Relaxed structures from a DFT study of N on O's site at the threading screw (c-type) dislocation in ZnO (P63mc)

They can include metastable forms and reference structures, such as a clean host or a free molecule. Learned potentials proposed many of the starting structures, and made any amorphous part.

The defect in the dipole's cell (NO335Zn336, net moment 1 μB), relaxed in r2SCAN:
672
Lattice="17.7143 -19.567 2.6031 20.9673 19.567 -2.603 0 0 10.4225" pbc="T T T"
O 27.644 12.129 -1.483
O 18.043 12.108 -1.396
O 16.442 14.877 -1.39
O 21.226 12.132 -1.26
O 24.44 12.135 -1.29
Zn 14.754 10.237 -1.07
O 19.604 14.967 -1.149
O 22.827 14.956 -1.092
Zn 16.396 7.478 -0.858
Zn 27.696 10.248 -0.906
Zn 16.371 12.989 -0.86
Zn 26.085 7.443 -0.774
Zn 18.002 10.239 -0.792
O 21.2 17.767 -0.817
Zn 19.612 7.44 -0.669
Zn 21.225 10.25 -0.674
Zn 24.461 10.251 -0.711
Zn 26.083 13.047 -0.697
Zn 17.995 4.651 -0.582
Zn 22.852 7.446 -0.641
Zn 22.838 13.049 -0.588
Zn 19.598 13.06 -0.642
Zn 24.491 4.643 -0.538
Zn 21.237 4.654 -0.481
Zn 17.948 15.849 -0.537
Zn 21.206 15.839 -0.39
Zn 19.632 1.878 -0.238
Zn 22.877 1.873 -0.231
O 35.624 1.866 -0.227
O 5.12 4.649 -0.104
Zn 1.863 0.9 0.11
Zn 5.106 0.89 0.105
O 32.336 1.887 0.064
O 8.3 4.769 0.09
Zn 14.601 -0.887 0.186
Zn 27.646 -0.852 0.215
Zn 8.306 0.846 0.197
Zn 37.294 0.894 0.163
O 9.765 2.121 0.178
O 34.039 4.666 0.248
Zn 33.97 0.864 0.294
O 9.991 7.452 0.418
Zn 16.349 -3.661 0.52
Zn 26.059 -3.666 0.535
Zn 6.721 3.664 0.507
O 11.453 -4.638 0.623
O 11.646 4.64 0.605
O 11.597 10.252 0.559
O 30.983 -4.655 0.659
O 30.812 4.652 0.719
Zn 30.871 -1.522 0.789
Zn 11.538 1.54 0.757
O 13.215 7.461 0.784
Zn 27.609 -6.574 0.932
Zn 13.131 -3.583 0.862
Zn 9.826 3.919 0.929
Zn 8.279 6.575 0.858
O 29.241 7.452 0.925
O 14.811 10.271 0.911
Zn 29.168 -3.924 0.959
Zn 32.493 3.599 0.961
O 8.274 -4.609 1.097
O 32.757 -1.995 1.143
O 13.445 1.99 1.084
O 14.836 4.692 1.137
O 16.428 7.468 1.121
O 27.629 10.249 1.072
O 16.394 13.118 1.115
Zn 11.565 -6.491 1.249
O 9.952 -1.711 1.206
O 27.622 4.625 1.171
Zn 11.539 6.521 1.217
O 26.026 7.445 1.203
O 18.018 10.287 1.185
Zn 30.867 -6.523 1.309
O 29.286 1.733 1.255
O 19.614 7.441 1.31
O 22.825 7.447 1.339
O 21.217 10.275 1.305
O 24.424 10.276 1.267
O 19.607 13.113 1.337
O 26.031 13.093 1.284
Zn 9.949 -9.316 1.39
O 5.09 -4.611 1.412
O 17.997 4.609 1.398
O 24.44 4.619 1.446
Zn 30.921 6.501 1.362
Zn 13.14 9.334 1.38
O 22.816 13.093 1.39
O 17.972 15.937 1.441
Zn 9.969 -3.688 1.514
O 21.217 4.619 1.499
Zn 29.301 9.318 1.546
Zn 14.735 12.136 1.541
Zn 8.345 -6.507 1.621
O 6.701 -1.809 1.587
O 26.05 1.816 1.622
Zn 29.317 3.709 1.588
O 21.196 15.9 1.587
Zn 32.464 -3.825 1.728
O 16.358 1.767 1.662
O 19.596 1.805 1.744
Zn 13.149 3.824 1.656
Zn 27.692 6.518 1.715
Zn 14.756 6.584 1.653
Zn 16.367 9.348 1.702
O 3.48 -1.807 1.752
O 35.653 -1.761 1.755
O 22.836 1.81 1.751
Zn 26.059 9.315 1.808
Zn 27.659 12.086 1.756
Zn 17.962 12.15 1.834
Zn 16.284 14.978 1.795
Zn 17.975 6.518 1.902
Zn 19.592 9.326 1.891
Zn 22.828 9.328 1.931
Zn 24.442 12.128 1.94
Zn 6.75 -3.74 2.011
Zn 16.339 3.721 1.993
Zn 21.215 6.525 2.009
Zn 24.454 6.524 1.955
Zn 21.196 12.132 1.97
O 17.931 -0.994 2.082
O 21.206 -0.982 2.069
O 24.465 -0.985 2.099
O 1.86 0.981 2.094
O 5.126 0.983 2.093
O 37.272 0.992 2.147
Zn 26.093 3.744 2.059
Zn 19.545 14.941 2.085
Zn 22.81 14.918 2.137
Zn 3.493 -3.733 2.181
O 14.566 -1.05 2.221
O 27.67 -1.009 2.211
O 8.352 1.013 2.199
Zn 19.589 3.732 2.176
Zn 22.839 3.734 2.19
Zn 8.254 -0.925 2.283
Zn 11.056 -0.641 2.266
Zn 30.415 0.682 2.312
Zn 27.606 0.931 2.316
Zn 14.638 0.956 2.286
O 33.917 1.006 2.34
O 19.58 -14.916 2.448
O 19.581 -3.753 2.362
O 22.836 -3.754 2.378
Zn 5.11 -0.958 2.45
Zn 33.91 -0.997 2.417
Zn 21.16 17.7 2.401
O 16.314 -14.916 2.547
O 16.326 -3.754 2.499
O 26.086 -3.756 2.526
Zn 1.863 -0.95 2.503
Zn 37.284 -0.949 2.512
Zn 17.967 0.945 2.452
Zn 21.215 0.949 2.482
Zn 24.457 0.955 2.461
O 6.748 3.754 2.497
O 17.96 -12.132 2.638
O 21.206 -12.122 2.604
O 19.586 -9.327 2.64
O 17.968 -6.528 2.609
O 21.206 -6.529 2.551
O 24.456 -6.537 2.647
O 24.423 -12.085 2.722
O 22.819 -9.31 2.67
O 30.844 -1.1 2.722
O 11.545 1.121 2.703
O 14.72 -12.109 2.829
O 16.353 -9.335 2.76
O 14.726 -6.569 2.819
Zn 19.573 -1.83 2.794
Zn 22.827 -1.829 2.81
Zn 3.49 1.826 2.815
O 8.348 6.564 2.834
O 26.072 -9.341 2.857
O 27.678 -6.567 2.909
O 29.281 -3.86 2.913
O 13.079 -3.795 2.85
Zn 16.298 -1.807 2.851
Zn 26.04 -1.826 2.943
Zn 6.713 1.824 2.92
Zn 35.646 1.797 2.934
O 9.949 3.847 2.881
O 32.438 3.795 2.949
Zn 17.964 -15.884 3.027
Zn 21.2 -15.889 3.002
O 13.102 -9.314 3.025
O 9.991 9.314 3.014
O 11.471 -12.109 3.138
Zn 17.978 -4.621 3.119
Zn 21.203 -4.625 3.057
Zn 24.43 -4.63 3.138
Zn 5.096 4.631 3.117
Zn 14.733 -15.903 3.205
Zn 19.592 -13.086 3.19
Zn 22.807 -13.087 3.234
Zn 19.597 -7.444 3.226
O 11.49 -6.503 3.23
Zn 29.125 -1.927 3.21
Zn 9.817 1.918 3.225
O 11.602 6.491 3.2
Zn 16.365 -13.088 3.299
Zn 17.992 -10.276 3.305
Zn 21.202 -10.264 3.265
Zn 22.809 -7.43 3.252
O 30.925 -6.499 3.293
Zn 14.777 -4.67 3.319
O 30.849 6.51 3.344
Zn 24.399 -10.237 3.385
O 9.882 -9.306 3.368
Zn 16.395 -7.457 3.352
Zn 26.009 -7.463 3.437
Zn 27.584 -4.677 3.442
Zn 13.195 -1.932 3.411
Zn 8.252 4.68 3.395
Zn 34.135 4.671 3.415
O 13.208 9.286 3.36
Zn 14.771 -10.253 3.494
O 9.762 -3.835 3.484
Zn 32.556 1.929 3.506
O 29.245 9.318 3.526
O 14.823 12.099 3.517
Zn 13.148 -13.064 3.551
Zn 27.642 -10.245 3.639
O 8.246 -6.544 3.601
O 13.145 3.584 3.625
O 29.126 3.84 3.56
O 14.792 6.455 3.627
Zn 9.926 7.445 3.636
Zn 13.167 -7.446 3.651
Zn 29.247 -7.437 3.742
O 32.447 -3.565 3.689
O 27.607 6.554 3.695
O 16.414 9.281 3.678
O 27.627 12.113 3.735
Zn 11.553 -10.258 3.804
Zn 11.543 -4.617 3.821
O 26.019 9.328 3.786
Zn 11.543 10.257 3.794
O 18.026 12.11 3.81
O 16.452 14.929 3.769
Zn 30.8 -4.641 3.926
Zn 11.477 4.637 3.859
Zn 30.905 4.619 3.918
O 18.006 6.461 3.88
O 24.425 6.479 3.936
O 19.622 9.29 3.869
O 22.826 9.306 3.91
O 21.222 12.129 3.95
O 24.433 12.147 3.919
Zn 9.948 -7.45 4.017
O 6.67 -3.648 4.001
O 11.344 -1.38 3.974
O 30.708 1.367 4.045
O 16.378 3.643 3.971
O 26.032 3.647 4.048
O 21.22 6.479 3.986
Zn 13.124 7.436 4.032
Zn 29.307 7.45 4.139
Zn 14.752 10.237 4.143
O 19.61 14.952 4.068
O 22.832 14.959 4.118
O 3.452 -3.672 4.161
O 19.599 3.673 4.154
O 22.818 3.671 4.169
O 8.17 -0.794 4.263
O 14.623 0.838 4.286
O 27.545 0.786 4.299
Zn 12.785 1.724 4.341
Zn 14.693 4.607 4.329
Zn 16.353 7.429 4.349
Zn 27.685 10.233 4.313
Zn 16.362 13.046 4.316
Zn 8.267 -4.76 4.378
Zn 9.552 -2.141 4.356
O 5.045 -0.879 4.429
O 33.86 -0.858 4.436
O 17.946 0.888 4.429
O 24.413 0.872 4.441
Zn 28.919 2.136 4.411
Zn 27.623 4.759 4.448
Zn 26.043 7.481 4.444
Zn 17.979 10.237 4.408
O 21.215 17.765 4.383
Zn 31.914 -1.735 4.492
O 1.825 -0.892 4.482
O 37.243 -0.886 4.489
O 21.197 0.89 4.461
Zn 19.587 7.437 4.537
Zn 21.21 10.247 4.536
Zn 24.442 10.267 4.501
Zn 26.077 13.057 4.515
Zn 5.09 -4.651 4.637
Zn 17.945 4.636 4.631
Zn 22.829 7.451 4.572
Zn 19.589 13.046 4.566
Zn 22.829 13.053 4.623
Zn 21.205 4.654 4.729
Zn 24.446 4.651 4.672
Zn 17.96 15.836 4.681
O 16.358 -1.875 4.839
O 19.608 -1.875 4.776
O 22.876 -1.878 4.793
O 3.513 1.872 4.796
Zn 16.252 1.853 4.793
Zn 21.21 15.839 4.813
Zn 6.665 -1.871 4.909
O 26.183 -1.868 4.926
Zn 35.549 -1.844 4.882
O 6.81 1.86 4.904
Zn 26.028 1.862 4.936
O 35.677 1.872 4.924
O 17.956 -15.812 5.008
O 21.21 -15.817 4.982
O 21.231 -4.648 5.038
Zn 3.45 -1.878 4.987
Zn 19.564 1.873 4.965
Zn 22.814 1.874 4.987
O 17.973 -4.646 5.099
O 24.503 -4.648 5.122
O 29.534 -1.915 5.141
O 5.149 4.641 5.1
O 14.703 -15.823 5.185
O 19.596 -13.037 5.168
O 22.834 -13.03 5.215
O 21.22 -10.236 5.245
O 19.601 -7.442 5.206
O 22.851 -7.431 5.232
O 10.138 1.879 5.155
O 16.345 -13.039 5.278
O 17.986 -10.257 5.283
O 16.384 -7.48 5.33
O 14.793 -4.766 5.299
Zn 17.99 -0.891 5.303
Zn 21.238 -0.903 5.297
Zn 24.504 -0.901 5.331
Zn 1.881 0.9 5.321
Zn 5.142 0.892 5.321
Zn 17.951 -17.736 5.441
O 24.454 -10.225 5.361
O 26.096 -7.452 5.414
O 27.764 -4.658 5.413
O 13.326 -2.119 5.386
Zn 27.873 -0.904 5.417
Zn 14.787 -0.845 5.402
Zn 8.485 0.885 5.402
Zn 37.318 0.891 5.369
O 8.406 4.648 5.365
O 34.139 4.785 5.395
O 13.112 -12.995 5.526
O 14.733 -10.226 5.473
Zn 34.109 0.855 5.521
O 32.664 2.147 5.485
O 13.101 -7.449 5.635
Zn 19.61 -3.677 5.595
Zn 22.851 -3.684 5.606
O 10.005 7.44 5.615
Zn 19.589 -14.941 5.679
O 29.345 -7.461 5.722
Zn 16.372 -3.662 5.711
Zn 6.74 3.66 5.737
Zn 16.359 -14.948 5.784
Zn 21.203 -12.118 5.836
O 11.494 -10.249 5.785
Zn 18 -6.478 5.835
Zn 21.217 -6.478 5.785
O 11.445 -4.635 5.819
Zn 26.092 -3.668 5.764
O 11.634 4.637 5.831
O 11.599 10.24 5.773
Zn 17.992 -12.137 5.871
Zn 19.603 -9.3 5.872
Zn 22.813 -9.284 5.908
Zn 24.448 -6.475 5.884
O 30.999 -4.659 5.904
O 30.793 4.656 5.917
Zn 14.784 -12.109 6.049
Zn 24.399 -12.097 5.969
Zn 16.405 -9.329 5.994
O 9.876 -7.452 6.001
Zn 11.552 -1.538 5.967
O 13.203 7.435 6.008
Zn 26.041 -9.306 6.089
Zn 14.814 -6.572 6.07
Zn 27.671 -6.495 6.127
Zn 13.267 -3.915 6.138
Zn 29.322 -3.598 6.119
Zn 30.901 1.578 6.058
Zn 9.957 3.584 6.074
Zn 8.332 6.491 6.053
O 29.231 7.482 6.122
O 14.811 10.242 6.121
Zn 32.618 3.94 6.246
Zn 13.166 -9.32 6.254
O 9.644 -1.987 6.298
O 14.814 4.608 6.302
O 16.412 7.432 6.326
O 27.643 10.292 6.292
O 16.449 13.012 6.297
Zn 11.561 -12.125 6.38
Zn 11.553 -6.516 6.432
O 8.254 -4.687 6.354
O 13.137 1.711 6.412
O 28.996 1.999 6.359
O 27.601 4.705 6.423
O 26.016 7.481 6.422
O 18.03 10.234 6.386
Zn 30.865 -6.502 6.55
N 32.484 -1.686 6.522
Zn 11.523 6.491 6.454
Zn 30.904 6.532 6.549
O 19.62 7.426 6.517
O 21.227 10.266 6.516
O 24.428 10.289 6.48
O 19.628 13.089 6.548
O 26.051 13.11 6.494
Zn 9.953 -9.325 6.598
O 5.089 -4.601 6.618
O 17.998 4.61 6.615
O 22.83 7.444 6.551
Zn 13.139 9.311 6.589
O 22.834 13.093 6.601
Zn 13.119 3.689 6.721
O 21.226 4.613 6.71
O 24.444 4.615 6.652
Zn 14.753 12.109 6.734
O 18.024 15.921 6.674
Zn 32.502 -3.666 6.761
O 16.387 1.809 6.79
Zn 14.743 6.506 6.826
Zn 29.309 9.343 6.759
O 21.237 15.896 6.793
Zn 8.335 -6.578 6.869
Zn 9.942 -3.82 6.871
O 6.73 -1.764 6.882
O 35.725 -1.8 6.872
O 19.606 1.807 6.947
O 26.081 1.771 6.91
Zn 16.366 9.313 6.902
O 3.49 -1.8 6.969
O 22.847 1.803 6.969
Zn 29.283 3.835 6.95
Zn 27.683 6.592 6.96
Zn 26.071 9.354 7.026
Zn 18.01 12.08 7.047
Zn 17.975 6.519 7.111
Zn 19.61 9.304 7.103
Zn 22.842 9.325 7.142
Zn 16.436 14.803 7.056
Zn 6.75 -3.717 7.212
Zn 16.338 3.74 7.215
Zn 21.223 6.518 7.22
Zn 24.46 6.521 7.167
Zn 21.224 12.121 7.183
Zn 24.466 12.141 7.152
O 17.97 -0.984 7.292
O 21.238 -0.982 7.281
O 24.514 -0.998 7.314
O 1.884 0.983 7.304
O 5.158 0.996 7.305
Zn 26.096 3.722 7.258
Zn 19.608 14.915 7.292
Zn 22.851 14.917 7.349
O 17.961 -17.691 7.423
Zn 3.496 -3.728 7.397
O 27.885 -1.055 7.446
O 14.742 -1.012 7.404
O 37.306 0.99 7.357
O 8.522 1.051 7.438
Zn 19.595 3.733 7.381
Zn 22.847 3.729 7.406
Zn 8.451 -0.956 7.503
Zn 12.029 0.645 7.473
Zn 14.833 0.926 7.487
Zn 27.791 0.95 7.536
O 34.087 1.027 7.515
O 22.857 -3.759 7.586
O 19.603 -3.75 7.576
Zn 34.136 -0.941 7.572
Zn 31.438 -0.529 7.555
Zn 17.977 0.957 7.649
Zn 21.25 17.688 7.623
O 19.597 -14.919 7.659
O 16.347 -3.752 7.702
O 26.11 -3.759 7.742
Zn 37.31 -0.951 7.717
Zn 1.871 -0.947 7.714
Zn 5.121 -0.944 7.674
Zn 21.221 0.948 7.692
Zn 24.469 0.941 7.688
O 6.763 3.754 7.716
O 16.338 -14.914 7.764
O 21.224 -12.129 7.816
O 17.982 -6.529 7.816
O 21.22 -6.534 7.763
O 17.976 -12.13 7.85
O 24.464 -12.129 7.944
O 19.599 -9.329 7.851
O 22.838 -9.325 7.885
O 24.466 -6.535 7.862
O 11.548 -1.118 7.911
O 14.759 -12.065 8.027
O 16.372 -9.321 7.971
O 14.748 -6.558 8.047
Zn 19.607 -1.826 8.009
Zn 22.864 -1.835 8.015
O 30.886 1.195 8.036
Zn 3.517 1.832 8.022
O 8.361 6.568 8.028
O 26.08 -9.347 8.065
O 27.7 -6.576 8.102
O 13.143 -3.845 8.091
O 29.35 -3.801 8.106
Zn 16.382 -1.822 8.123
Zn 26.146 -1.812 8.082
Zn 6.791 1.807 8.07
O 10.009 3.795 8.062
Zn 17.981 -15.887 8.239
Zn 21.22 -15.89 8.211
O 13.108 -9.303 8.235
Zn 35.73 1.827 8.21
O 32.496 3.871 8.196
O 9.983 9.309 8.226
Zn 18.001 -4.624 8.319
Zn 21.225 -4.629 8.268
Zn 5.112 4.621 8.339
Zn 14.746 -15.904 8.397
Zn 19.605 -13.088 8.402
Zn 22.823 -13.096 8.449
O 11.483 -12.094 8.364
Zn 19.609 -7.447 8.437
O 11.491 -6.485 8.415
Zn 24.454 -4.624 8.359
Zn 13.276 -1.914 8.431
O 11.599 6.501 8.435
Zn 16.378 -13.083 8.504
Zn 18.004 -10.276 8.519
Zn 21.213 -10.269 8.477
Zn 22.824 -7.44 8.462
O 30.928 -6.521 8.529
Zn 8.312 4.67 8.532
O 30.844 6.509 8.53
Zn 24.421 -10.267 8.589
O 9.886 -9.278 8.579
Zn 16.417 -7.453 8.579
Zn 26.029 -7.462 8.633
Zn 14.842 -4.673 8.604
Zn 27.652 -4.672 8.578
Zn 29.256 -1.931 8.638
Zn 9.892 1.933 8.625
Zn 32.641 1.947 8.556
O 13.208 9.301 8.569
Zn 14.787 -10.222 8.711
O 32.657 -3.843 8.745
O 13.325 3.834 8.691
Zn 34.201 4.691 8.701
O 29.248 9.308 8.737
O 14.828 12.097 8.717
Zn 13.2 -12.981 8.779
Zn 27.644 -10.263 8.847
O 8.3 -6.45 8.844
O 9.947 -3.579 8.84
O 14.843 6.543 8.806
Zn 13.169 -7.432 8.852
O 29.286 3.614 8.918
O 27.654 6.477 8.935
Zn 9.922 7.442 8.857
O 16.432 9.316 8.882
Zn 11.555 -10.235 9.018
Zn 29.248 -7.449 8.962
Zn 11.545 4.616 9.03
O 26.041 9.304 9.003
Zn 11.536 10.246 9.002
Zn 11.616 -4.631 9.073
Zn 30.884 -4.627 9.08
O 18.025 6.474 9.093
O 24.444 6.472 9.146
O 19.636 9.29 9.083
O 22.837 9.303 9.121
O 6.713 -3.641 9.19
O 31.087 -1.363 9.209
O 11.743 1.379 9.185
O 16.417 3.647 9.205
O 26.064 3.65 9.236
Zn 30.962 4.649 9.169
O 21.238 6.479 9.198
Zn 13.14 7.446 9.223
Zn 9.969 -7.427 9.251
O 3.49 -3.671 9.376
O 19.633 3.673 9.361
O 22.85 3.674 9.383
Zn 29.32 7.445 9.371
Zn 8.399 -4.602 9.546
O 8.47 -0.837 9.503
O 14.915 0.793 9.468
O 27.804 0.834 9.535
Zn 6.737 -7.421 9.566
Zn 32.877 -2.152 9.625
Zn 10.311 -1.722 9.557
O 34.253 -0.795 9.557
O 18.038 0.878 9.628
Zn 29.623 1.747 9.612
Zn 13.534 2.14 9.562
Zn 27.734 4.626 9.621
Zn 14.82 4.758 9.584
O 1.895 -0.891 9.693
O 5.145 -0.887 9.652
O 37.364 -0.879 9.698
O 21.251 0.89 9.671
O 24.496 0.884 9.665
Zn 5.145 -4.632 9.851
Zn 6.841 -1.851 10.012
O 19.574 -1.873 9.991
O 22.836 -1.881 9.997
O 3.488 1.876 10.004
Zn 26.18 1.856 10.048
O 16.277 -1.861 10.108
O 26.081 -1.885 10.07
O 6.735 1.876 10.059
Zn 16.421 1.87 10.111
O 17.971 -15.81 10.22
O 21.221 -15.812 10.191
O 21.207 -4.649 10.248
Zn 3.529 -1.872 10.191
Zn 35.751 -1.871 10.198
O 24.465 -4.655 10.339
O 17.941 -4.64 10.303
O 14.723 -15.807 10.387
O 19.593 -13.031 10.38
O 22.831 -13.041 10.427
O 19.581 -7.437 10.417
O 22.829 -7.437 10.44
O 12.948 -1.881 10.362
O 16.348 -13.024 10.486
O 17.969 -10.238 10.498
O 21.208 -10.238 10.456
Zn 17.946 -0.893 10.52
Zn 21.207 -0.902 10.508
Zn 24.45 -0.897 10.532
O 24.437 -10.243 10.565
O 26.05 -7.495 10.612
O 16.341 -7.435 10.555
O 27.638 -4.777 10.559
O 14.682 -4.647 10.574
O 29.115 -2.123 10.623
Zn 17.981 -17.734 10.655
O 14.729 -10.214 10.688
O 13.129 -12.99 10.754
O 13.084 -7.439 10.832
Zn 19.586 -3.678 10.804
Zn 22.824 -3.682 10.819
Zn 19.602 -14.935 10.89
O 29.321 -7.465 10.946
Zn 16.38 -14.931 10.986
Zn 21.206 -12.119 11.048
O 11.492 -10.242 10.996
Zn 21.202 -6.479 10.995
Zn 17.993 -12.121 11.081
Zn 19.596 -9.295 11.083
Zn 22.806 -9.291 11.114
Zn 17.984 -6.469 11.054
Zn 24.428 -6.484 11.087
Zn 24.405 -12.116 11.167
Zn 16.39 -9.294 11.207
O 9.885 -7.44 11.227
Zn 14.799 -12.09 11.275
Zn 26.019 -9.338 11.299
Zn 14.758 -6.489 11.266
Zn 13.16 -9.302 11.467
Zn 11.557 -12.12 11.58
O 17.943 -17.688 12.637
